Relaxed crystal structures

Re2B (P63/mmc), relaxed in r2SCAN:
{"group": "P6_3/mmc", "cell": {"a": 2.854, "c": 10.173}, "sites": [["Re", "4f", "1/3", "2/3", 0.6057], ["B", "2c", "1/3", "2/3", 0.25]]}
